Relaxed structures from a DFT study of these cases:
- SiH2Cl2 adsorbed on Si0.5Ge0.5(100)-(2×1), with one H on each dimer atom
- the reaction Ge-H* + SiH2Cl2 → Ge-Cl* + SiH3Cl on Si0.5Ge0.5(100)-(2×1), with one H on each dimer atom
- the reaction Si-H* + SiH2Cl2 → Si-Cl* + SiH3Cl on Si0.5Ge0.5(100)-(2×1), with one H on each dimer atom
- the reaction Ge-H* + SiH2Cl2 → Ge-SiH2Cl* + HCl on Si0.5Ge0.5(100)-(2×1), with one H on each dimer atom

They can include metastable forms and reference structures, such as a clean host or a free molecule. Learned potentials proposed many of the starting structures, and made any amorphous part.

A slab (Cl2Ge28H26Si29), relaxed in r2SCAN+rVV10 with the first 32 atoms held:
85
Lattice="11.0667 0 0 0 11.0667 0 0 0 27.5" pbc="T T F"
H 3.598 0.842 6.015
H 9.121 0.841 6.006
H 4.704 1.916 6.021
H 10.257 1.954 6.036
H 0.807 3.582 6.037
H 6.372 3.599 6.017
H 1.93 4.685 6.029
H 7.483 4.721 6.046
H 9.133 6.326 6.044
H 3.584 6.371 6
H 4.724 7.488 6.036
H 10.237 7.505 6.044
H 0.831 9.102 6.049
H 6.342 9.119 6.042
H 1.928 10.234 6.017
H 7.467 10.225 6.018
Ge 2.767 0 6.959
Ge 8.3 0 6.959
Si 0 2.767 6.959
Ge 5.533 2.767 6.959
Ge 2.767 5.533 6.959
Si 8.3 5.533 6.959
Si 0 8.3 6.959
Si 5.533 8.3 6.959
Si 1.383 1.383 8.343
Ge 6.917 1.383 8.343
Si 4.15 4.15 8.343
Ge 9.683 4.15 8.343
Si 1.383 6.917 8.343
Si 6.917 6.917 8.343
Ge 4.15 9.683 8.343
Ge 9.683 9.683 8.343
Si 2.725 2.807 9.675
Si 0.051 5.513 9.703
Ge 5.532 5.534 9.72
Ge 2.754 8.277 9.741
Si 8.259 8.303 9.689
Si 5.55 11.047 9.715
Ge 11.064 0.045 9.76
Ge 8.332 2.74 9.786
Ge 4.119 1.385 10.985
Ge 9.667 6.9 10.986
Si 1.367 4.128 11.136
Si 6.932 4.163 11.058
Si 1.395 9.7 11.054
Si 9.715 1.398 11.229
Ge 4.161 6.918 11.222
Ge 6.907 9.667 11.17
Ge 5.536 2.776 12.366
Si 8.279 5.544 12.353
Ge 11.054 8.324 12.364
Si 2.769 11.055 12.351
Si 0.036 2.764 12.579
Ge 2.728 5.491 12.619
Si 5.537 8.305 12.638
Ge 8.342 11.06 12.637
Si 1.457 1.283 13.817
Ge 9.628 4.236 13.848
Si 6.989 6.838 13.838
Si 4.081 9.774 13.832
Ge 6.83 1.44 13.934
Ge 1.288 6.989 13.932
Si 9.783 9.609 13.913
Ge 4.228 4.078 13.951
Si 4.998 0.451 15.108
Ge 3.262 2.168 15.133
Si 6.067 5.083 15.115
Si 10.514 6.055 15.123
Ge 8.792 7.787 15.118
Ge 2.271 8.878 15.126
Si 0.513 10.59 15.074
Ge 7.775 3.327 15.163
H 5.343 0.039 16.5
H 2.647 5.422 16.52
H 5.728 5.511 16.503
H 10.83 5.652 16.526
H 8.37 8.15 16.549
H 0.169 11.007 16.466
H 2.828 2.484 16.574
H 8.188 2.986 16.604
H 2.684 8.543 16.566
Si 2.3 5.058 17.909
H 1.256 4.024 17.99
Cl 3.983 4.364 18.837
Cl 1.634 6.732 18.872

A slab (Cl2Ge28H26Si29), relaxed in r2SCAN+rVV10 with the first 32 atoms held:
85
Lattice="11.0667 0 0 0 11.0667 0 0 0 27.5" pbc="T T F"
H 3.598 0.842 6.015
H 9.121 0.841 6.006
H 4.704 1.916 6.021
H 10.257 1.954 6.036
H 0.807 3.582 6.037
H 6.372 3.599 6.017
H 1.93 4.685 6.029
H 7.483 4.721 6.046
H 9.133 6.326 6.044
H 3.584 6.371 6
H 4.724 7.488 6.036
H 10.237 7.505 6.044
H 0.831 9.102 6.049
H 6.342 9.119 6.042
H 1.928 10.234 6.017
H 7.467 10.225 6.018
Ge 2.767 0 6.959
Ge 8.3 0 6.959
Si 0 2.767 6.959
Ge 5.533 2.767 6.959
Ge 2.767 5.533 6.959
Si 8.3 5.533 6.959
Si 0 8.3 6.959
Si 5.533 8.3 6.959
Si 1.383 1.383 8.343
Ge 6.917 1.383 8.343
Si 4.15 4.15 8.343
Ge 9.683 4.15 8.343
Si 1.383 6.917 8.343
Si 6.917 6.917 8.343
Ge 4.15 9.683 8.343
Ge 9.683 9.683 8.343
Si 2.725 2.807 9.674
Si 0.05 5.513 9.703
Ge 5.533 5.533 9.721
Ge 2.753 8.278 9.742
Si 8.258 8.304 9.688
Si 5.551 11.047 9.714
Ge 11.063 0.046 9.761
Ge 8.333 2.739 9.787
Ge 4.12 1.384 10.983
Ge 9.665 6.901 10.986
Si 1.367 4.128 11.134
Si 6.933 4.162 11.059
Si 1.394 9.701 11.056
Si 9.715 1.398 11.231
Ge 4.162 6.919 11.221
Ge 6.908 9.668 11.171
Ge 5.535 2.774 12.365
Si 8.28 5.543 12.353
Ge 11.05 8.326 12.365
Si 2.77 11.056 12.352
Si 0.037 2.765 12.58
Ge 2.728 5.491 12.615
Si 5.538 8.306 12.638
Ge 8.342 11.059 12.642
Si 1.463 1.288 13.817
Ge 9.634 4.242 13.849
Si 6.99 6.839 13.838
Si 4.083 9.776 13.832
Ge 6.826 1.437 13.938
Ge 4.224 4.074 13.946
Ge 1.284 6.985 13.927
Si 9.779 9.607 13.92
Si 4.992 0.452 15.114
Ge 3.259 2.176 15.148
Ge 7.771 3.335 15.149
Si 6.059 5.083 15.109
Si 10.522 6.052 15.137
Ge 8.793 7.78 15.124
Ge 2.273 8.871 15.12
Si 0.523 10.587 15.061
H 5.339 0.025 16.5
H 8.423 0.09 16.524
H 5.72 5.493 16.503
H 10.862 5.651 16.534
H 8.35 8.14 16.548
H 0.206 11.007 16.458
H 2.827 2.518 16.582
H 8.181 3.018 16.598
H 2.668 8.537 16.567
Si 8.794 0.448 17.908
H 9.805 1.515 17.976
Cl 9.539 9.853 18.835
Cl 7.113 1.074 18.886

A slab (Cl2Ge28H26Si29), relaxed in r2SCAN+rVV10 with the first 32 atoms held:
85
Lattice="11.0667 0 0 0 11.0667 0 0 0 27.5" pbc="T T F"
H 3.598 0.842 6.015
H 9.121 0.841 6.006
H 4.704 1.916 6.021
H 10.257 1.954 6.036
H 0.807 3.582 6.037
H 6.372 3.599 6.017
H 1.93 4.685 6.029
H 7.483 4.721 6.046
H 9.133 6.326 6.044
H 3.584 6.371 6
H 4.724 7.488 6.036
H 10.237 7.505 6.044
H 0.831 9.102 6.049
H 6.342 9.119 6.042
H 1.928 10.234 6.017
H 7.467 10.225 6.018
Ge 2.767 0 6.959
Ge 8.3 0 6.959
Si 0 2.767 6.959
Ge 5.533 2.767 6.959
Ge 2.767 5.533 6.959
Si 8.3 5.533 6.959
Si 0 8.3 6.959
Si 5.533 8.3 6.959
Si 1.383 1.383 8.343
Ge 6.917 1.383 8.343
Si 4.15 4.15 8.343
Ge 9.683 4.15 8.343
Si 1.383 6.917 8.343
Si 6.917 6.917 8.343
Ge 4.15 9.683 8.343
Ge 9.683 9.683 8.343
Si 2.725 2.807 9.675
Si 0.051 5.512 9.702
Ge 5.533 5.534 9.721
Ge 2.754 8.277 9.741
Si 8.258 8.303 9.688
Si 5.55 11.047 9.714
Ge 11.064 0.046 9.76
Ge 8.332 2.74 9.787
Ge 4.118 1.384 10.985
Ge 9.667 6.9 10.984
Si 1.368 4.128 11.136
Si 6.933 4.163 11.06
Si 1.395 9.7 11.053
Si 9.714 1.398 11.229
Ge 4.162 6.919 11.222
Ge 6.906 9.668 11.17
Ge 5.535 2.775 12.367
Si 8.283 5.543 12.353
Ge 11.052 8.325 12.36
Si 2.77 11.053 12.352
Si 0.035 2.765 12.578
Ge 2.728 5.493 12.618
Si 5.537 8.307 12.64
Ge 8.34 11.059 12.637
Si 1.455 1.283 13.812
Si 6.995 6.842 13.835
Si 4.079 9.774 13.838
Ge 6.828 1.438 13.935
Ge 9.634 4.24 13.852
Ge 1.284 6.989 13.927
Si 9.781 9.608 13.911
Ge 4.226 4.077 13.951
Si 4.994 0.453 15.112
Ge 3.254 2.169 15.134
Si 6.076 5.08 15.102
Si 10.523 6.054 15.135
Ge 8.798 7.784 15.12
Ge 2.262 8.878 15.125
Si 0.509 10.592 15.07
Ge 7.781 3.323 15.16
H 5.34 0.044 16.504
H 2.844 5.451 16.533
H 5.752 5.517 16.494
H 10.862 5.659 16.532
H 8.367 8.153 16.547
H 0.165 11.01 16.461
H 2.8 2.489 16.569
H 8.185 2.987 16.605
H 2.658 8.538 16.569
Si 3.178 5.126 17.934
H 4.219 4.092 18.057
Cl 1.487 4.458 18.863
Cl 3.845 6.825 18.85

A slab (Cl2Ge28H26Si29), relaxed in r2SCAN+rVV10 with the first 32 atoms held:
85
Lattice="11.0667 0 0 0 11.0667 0 0 0 27.5" pbc="T T F"
H 3.598 0.842 6.015
H 9.121 0.841 6.006
H 4.704 1.916 6.021
H 10.257 1.954 6.036
H 0.807 3.582 6.037
H 6.372 3.599 6.017
H 1.93 4.685 6.029
H 7.483 4.721 6.046
H 9.133 6.326 6.044
H 3.584 6.371 6
H 4.724 7.488 6.036
H 10.237 7.505 6.044
H 0.831 9.102 6.049
H 6.342 9.119 6.042
H 1.928 10.234 6.017
H 7.467 10.225 6.018
Ge 2.767 0 6.959
Ge 8.3 0 6.959
Si 0 2.767 6.959
Ge 5.533 2.767 6.959
Ge 2.767 5.533 6.959
Si 8.3 5.533 6.959
Si 0 8.3 6.959
Si 5.533 8.3 6.959
Si 1.383 1.383 8.343
Ge 6.917 1.383 8.343
Si 4.15 4.15 8.343
Ge 9.683 4.15 8.343
Si 1.383 6.917 8.343
Si 6.917 6.917 8.343
Ge 4.15 9.683 8.343
Ge 9.683 9.683 8.343
Si 2.723 2.806 9.674
Si 0.049 5.512 9.702
Ge 5.533 5.534 9.721
Ge 2.753 8.279 9.742
Si 8.259 8.304 9.688
Si 5.551 11.047 9.713
Ge 11.064 0.045 9.762
Ge 8.333 2.74 9.788
Ge 4.117 1.383 10.982
Ge 9.665 6.9 10.985
Si 1.363 4.124 11.133
Si 6.934 4.163 11.06
Si 1.395 9.702 11.059
Si 9.716 1.398 11.233
Ge 4.162 6.92 11.221
Ge 6.911 9.671 11.168
Ge 5.532 2.775 12.361
Si 8.281 5.543 12.356
Ge 11.05 8.324 12.364
Si 2.771 11.057 12.356
Si 0.036 2.762 12.587
Ge 2.723 5.489 12.607
Si 5.542 8.31 12.633
Ge 8.344 11.06 12.644
Si 1.461 1.284 13.827
Si 6.991 6.846 13.834
Si 4.089 9.775 13.833
Ge 6.825 1.441 13.934
Ge 4.216 4.075 13.939
Ge 9.633 4.242 13.858
Ge 1.283 6.979 13.922
Si 9.783 9.606 13.922
Si 4.994 0.457 15.113
Ge 7.751 3.349 15.142
Si 6.045 5.096 15.096
Si 10.524 6.053 15.142
Ge 8.794 7.781 15.125
Ge 2.282 8.858 15.111
Si 0.534 10.57 15.065
Ge 3.257 2.179 15.151
H 5.351 0.04 16.502
H 8.734 0.43 16.505
H 5.708 5.501 16.492
H 10.866 5.655 16.538
H 8.355 8.147 16.549
H 0.237 10.956 16.472
H 2.832 2.524 16.586
H 8.124 3.049 16.604
H 2.676 8.522 16.558
Si 8.882 0.711 17.947
Cl 10.384 2.068 18.23
H 7.647 1.242 18.548
Cl 9.361 10.03 18.89

A slab (Cl2Ge28H26Si29), relaxed in r2SCAN+rVV10 with the first 32 atoms held:
85
Lattice="11.0667 0 0 0 11.0667 0 0 0 27.5" pbc="T T F"
H 3.598 0.842 6.015
H 9.121 0.841 6.006
H 4.704 1.916 6.021
H 10.257 1.954 6.036
H 0.807 3.582 6.037
H 6.372 3.599 6.017
H 1.93 4.685 6.029
H 7.483 4.721 6.046
H 9.133 6.326 6.044
H 3.584 6.371 6
H 4.724 7.488 6.036
H 10.237 7.505 6.044
H 0.831 9.102 6.049
H 6.342 9.119 6.042
H 1.928 10.234 6.017
H 7.467 10.225 6.018
Ge 2.767 0 6.959
Ge 8.3 0 6.959
Si 0 2.767 6.959
Ge 5.533 2.767 6.959
Ge 2.767 5.533 6.959
Si 8.3 5.533 6.959
Si 0 8.3 6.959
Si 5.533 8.3 6.959
Si 1.383 1.383 8.343
Ge 6.917 1.383 8.343
Si 4.15 4.15 8.343
Ge 9.683 4.15 8.343
Si 1.383 6.917 8.343
Si 6.917 6.917 8.343
Ge 4.15 9.683 8.343
Ge 9.683 9.683 8.343
Si 2.725 2.806 9.676
Si 0.051 5.512 9.704
Ge 5.533 5.533 9.72
Ge 2.753 8.277 9.741
Si 8.258 8.303 9.689
Si 5.549 11.047 9.715
Ge 11.064 0.047 9.759
Ge 8.333 2.741 9.786
Ge 4.118 1.384 10.987
Ge 9.666 6.9 10.986
Si 1.367 4.127 11.138
Si 6.933 4.163 11.058
Si 1.396 9.703 11.053
Si 9.718 1.402 11.228
Ge 4.159 6.915 11.22
Ge 6.906 9.667 11.169
Ge 5.537 2.776 12.365
Si 8.28 5.542 12.354
Ge 11.053 8.328 12.359
Si 2.768 11.055 12.356
Si 0.039 2.765 12.586
Ge 2.728 5.488 12.621
Si 5.533 8.302 12.633
Ge 8.344 11.064 12.63
Si 1.462 1.284 13.826
Si 6.983 6.837 13.833
Si 4.082 9.769 13.832
Ge 6.835 1.441 13.929
Ge 9.628 4.237 13.855
Ge 1.283 6.989 13.926
Si 9.782 9.616 13.905
Ge 4.228 4.073 13.954
Si 5.009 0.443 15.1
Ge 3.276 2.158 15.14
Si 6.066 5.081 15.115
Si 10.5 6.074 15.115
Ge 8.78 7.8 15.104
Ge 2.266 8.876 15.124
Si 0.509 10.592 15.077
Ge 7.775 3.325 15.167
H 5.357 0.03 16.491
H 2.34 5.084 16.463
H 5.727 5.509 16.503
H 10.801 5.707 16.529
H 8.362 8.162 16.537
H 0.164 11.002 16.47
H 2.87 2.459 16.588
H 8.187 2.982 16.607
H 2.669 8.529 16.568
Si 2.075 5.034 17.915
Cl 0.718 3.556 18.308
H 1.551 6.306 18.439
Cl 3.831 4.61 18.868

A slab (Cl2Ge28H26Si29), relaxed in r2SCAN+rVV10 with the first 32 atoms held:
85
Lattice="11.0667 0 0 0 11.0667 0 0 0 27.5" pbc="T T F"
H 3.598 0.842 6.015
H 9.121 0.841 6.006
H 4.704 1.916 6.021
H 10.257 1.954 6.036
H 0.807 3.582 6.037
H 6.372 3.599 6.017
H 1.93 4.685 6.029
H 7.483 4.721 6.046
H 9.133 6.326 6.044
H 3.584 6.371 6
H 4.724 7.488 6.036
H 10.237 7.505 6.044
H 0.831 9.102 6.049
H 6.342 9.119 6.042
H 1.928 10.234 6.017
H 7.467 10.225 6.018
Ge 2.767 0 6.959
Ge 8.3 0 6.959
Si 0 2.767 6.959
Ge 5.533 2.767 6.959
Ge 2.767 5.533 6.959
Si 8.3 5.533 6.959
Si 0 8.3 6.959
Si 5.533 8.3 6.959
Si 1.383 1.383 8.343
Ge 6.917 1.383 8.343
Si 4.15 4.15 8.343
Ge 9.683 4.15 8.343
Si 1.383 6.917 8.343
Si 6.917 6.917 8.343
Ge 4.15 9.683 8.343
Ge 9.683 9.683 8.343
Si 2.725 2.807 9.674
Si 0.051 5.513 9.702
Ge 5.534 5.533 9.722
Ge 2.754 8.277 9.743
Si 8.257 8.303 9.688
Si 5.549 11.046 9.714
Ge 11.064 0.045 9.76
Ge 8.332 2.741 9.787
Ge 4.118 1.384 10.984
Ge 9.664 6.899 10.984
Si 1.371 4.132 11.134
Si 6.933 4.163 11.062
Si 1.396 9.701 11.056
Si 9.714 1.398 11.229
Ge 4.164 6.92 11.224
Ge 6.902 9.663 11.169
Ge 5.534 2.773 12.366
Si 8.282 5.544 12.357
Ge 11.049 8.325 12.359
Si 2.77 11.056 12.354
Si 0.04 2.768 12.572
Ge 2.734 5.493 12.621
Si 5.537 8.303 12.648
Ge 8.335 11.055 12.63
Si 1.46 1.294 13.811
Ge 9.639 4.237 13.846
Si 6.993 6.835 13.849
Si 4.081 9.779 13.843
Ge 6.826 1.43 13.929
Ge 1.283 6.989 13.926
Si 9.772 9.607 13.906
Ge 4.229 4.073 13.955
Si 4.992 0.459 15.119
Ge 3.253 2.177 15.149
Ge 7.793 3.307 15.148
Si 6.088 5.056 15.106
Si 10.525 6.05 15.135
Ge 8.799 7.783 15.127
Ge 2.241 8.9 15.106
Si 0.491 10.61 15.055
H 5.345 0.044 16.508
H 5.788 5.444 16.512
H 10.872 5.649 16.531
H 3.205 5.986 16.49
H 0.155 11.016 16.452
H 2.811 2.515 16.579
H 8.198 2.97 16.592
H 8.375 8.154 16.556
H 2.605 8.602 16.57
Si 3.317 6.256 17.937
Cl 4.812 7.612 18.267
H 2.069 6.784 18.512
Cl 3.776 4.501 18.877

A slab (ClGe28H25Si29), relaxed in r2SCAN+rVV10 with the first 32 atoms held:
83
Lattice="11.0667 0 0 0 11.0667 0 0 0 27.5" pbc="T T F"
H 3.598 0.842 6.015
H 9.121 0.841 6.006
H 4.704 1.916 6.021
H 10.257 1.954 6.036
H 0.807 3.582 6.037
H 6.372 3.599 6.017
H 1.93 4.685 6.029
H 7.483 4.721 6.046
H 9.133 6.326 6.044
H 3.584 6.371 6
H 4.724 7.488 6.036
H 10.237 7.505 6.044
H 0.831 9.102 6.049
H 6.342 9.119 6.042
H 1.928 10.234 6.017
H 7.467 10.225 6.018
Ge 2.767 0 6.959
Ge 8.3 0 6.959
Si 0 2.767 6.959
Ge 5.533 2.767 6.959
Ge 2.767 5.533 6.959
Si 8.3 5.533 6.959
Si 0 8.3 6.959
Si 5.533 8.3 6.959
Si 1.383 1.383 8.343
Ge 6.917 1.383 8.343
Si 4.15 4.15 8.343
Ge 9.683 4.15 8.343
Si 1.383 6.917 8.343
Si 6.917 6.917 8.343
Ge 4.15 9.683 8.343
Ge 9.683 9.683 8.343
Si 2.724 2.808 9.674
Si 0.05 5.513 9.703
Ge 5.533 5.534 9.72
Ge 2.754 8.278 9.743
Si 8.257 8.304 9.687
Si 5.55 11.047 9.714
Ge 11.065 0.044 9.761
Ge 8.333 2.74 9.788
Ge 4.119 1.385 10.983
Ge 9.661 6.899 10.984
Si 1.367 4.128 11.135
Si 6.933 4.164 11.059
Si 1.395 9.7 11.058
Si 9.716 1.397 11.23
Ge 4.164 6.919 11.222
Ge 6.906 9.666 11.169
Ge 5.535 2.775 12.363
Si 8.278 5.544 12.357
Ge 11.047 8.324 12.36
Si 2.769 11.059 12.354
Si 0.037 2.764 12.579
Ge 2.731 5.491 12.616
Si 5.542 8.303 12.643
Ge 8.341 11.056 12.637
Si 1.461 1.288 13.821
Ge 9.633 4.24 13.846
Si 4.087 9.779 13.832
Ge 6.831 1.44 13.929
Ge 4.228 4.075 13.948
Si 6.994 6.838 13.851
Ge 1.281 6.985 13.922
Si 9.779 9.602 13.917
Si 4.998 0.46 15.11
Ge 3.259 2.178 15.147
Si 6.068 5.073 15.115
Si 10.527 6.042 15.141
Ge 8.805 7.776 15.133
Ge 2.268 8.879 15.118
Si 0.51 10.593 15.066
Ge 7.782 3.323 15.157
H 5.354 0.045 16.498
H 5.727 5.478 16.51
H 10.863 5.614 16.527
H 0.177 11.002 16.463
H 2.833 2.519 16.583
H 8.19 2.979 16.599
H 8.376 8.15 16.56
Si 2.776 8.339 17.365
H 3.59 7.101 17.46
H 3.47 9.439 18.077
Cl 0.987 7.996 18.345

A slab (ClGe28H25Si29), relaxed in r2SCAN+rVV10 with the first 32 atoms held:
83
Lattice="11.0667 0 0 0 11.0667 0 0 0 27.5" pbc="T T F"
H 3.598 0.842 6.015
H 9.121 0.841 6.006
H 4.704 1.916 6.021
H 10.257 1.954 6.036
H 0.807 3.582 6.037
H 6.372 3.599 6.017
H 1.93 4.685 6.029
H 7.483 4.721 6.046
H 9.133 6.326 6.044
H 3.584 6.371 6
H 4.724 7.488 6.036
H 10.237 7.505 6.044
H 0.831 9.102 6.049
H 6.342 9.119 6.042
H 1.928 10.234 6.017
H 7.467 10.225 6.018
Ge 2.767 0 6.959
Ge 8.3 0 6.959
Si 0 2.767 6.959
Ge 5.533 2.767 6.959
Ge 2.767 5.533 6.959
Si 8.3 5.533 6.959
Si 0 8.3 6.959
Si 5.533 8.3 6.959
Si 1.383 1.383 8.343
Ge 6.917 1.383 8.343
Si 4.15 4.15 8.343
Ge 9.683 4.15 8.343
Si 1.383 6.917 8.343
Si 6.917 6.917 8.343
Ge 4.15 9.683 8.343
Ge 9.683 9.683 8.343
Si 2.726 2.806 9.674
Si 0.052 5.512 9.702
Ge 5.534 5.534 9.721
Ge 2.754 8.278 9.742
Si 8.255 8.304 9.686
Si 5.549 11.047 9.715
Ge 11.064 0.046 9.76
Ge 8.332 2.741 9.787
Ge 4.119 1.385 10.988
Ge 9.661 6.898 10.979
Si 1.372 4.128 11.135
Si 6.932 4.162 11.061
Si 1.396 9.703 11.055
Si 9.716 1.399 11.229
Ge 4.163 6.918 11.223
Ge 6.904 9.665 11.17
Ge 5.531 2.78 12.37
Si 8.281 5.543 12.353
Ge 11.045 8.327 12.351
Si 2.769 11.055 12.358
Si 0.041 2.765 12.578
Ge 2.734 5.49 12.62
Si 5.538 8.302 12.644
Ge 8.339 11.059 12.633
Si 1.464 1.291 13.822
Ge 9.638 4.238 13.845
Si 6.994 6.835 13.842
Si 4.082 9.774 13.841
Ge 6.828 1.436 13.929
Ge 1.275 6.987 13.908
Si 9.779 9.606 13.906
Ge 4.231 4.082 13.964
Si 4.996 0.458 15.113
Si 6.086 5.071 15.119
Si 10.523 6.052 15.131
Ge 8.799 7.782 15.117
Ge 2.258 8.871 15.12
Si 0.508 10.594 15.062
Ge 3.259 2.181 15.153
Ge 7.789 3.317 15.151
H 5.351 0.046 16.503
H 5.785 5.479 16.519
H 10.857 5.656 16.529
H 8.373 8.155 16.546
H 0.167 10.996 16.459
H 2.828 2.514 16.589
H 8.201 2.973 16.592
Cl 2.937 6.102 17.327
Si 2.74 8.164 17.335
H 4.002 8.725 17.874
H 1.625 8.488 18.257
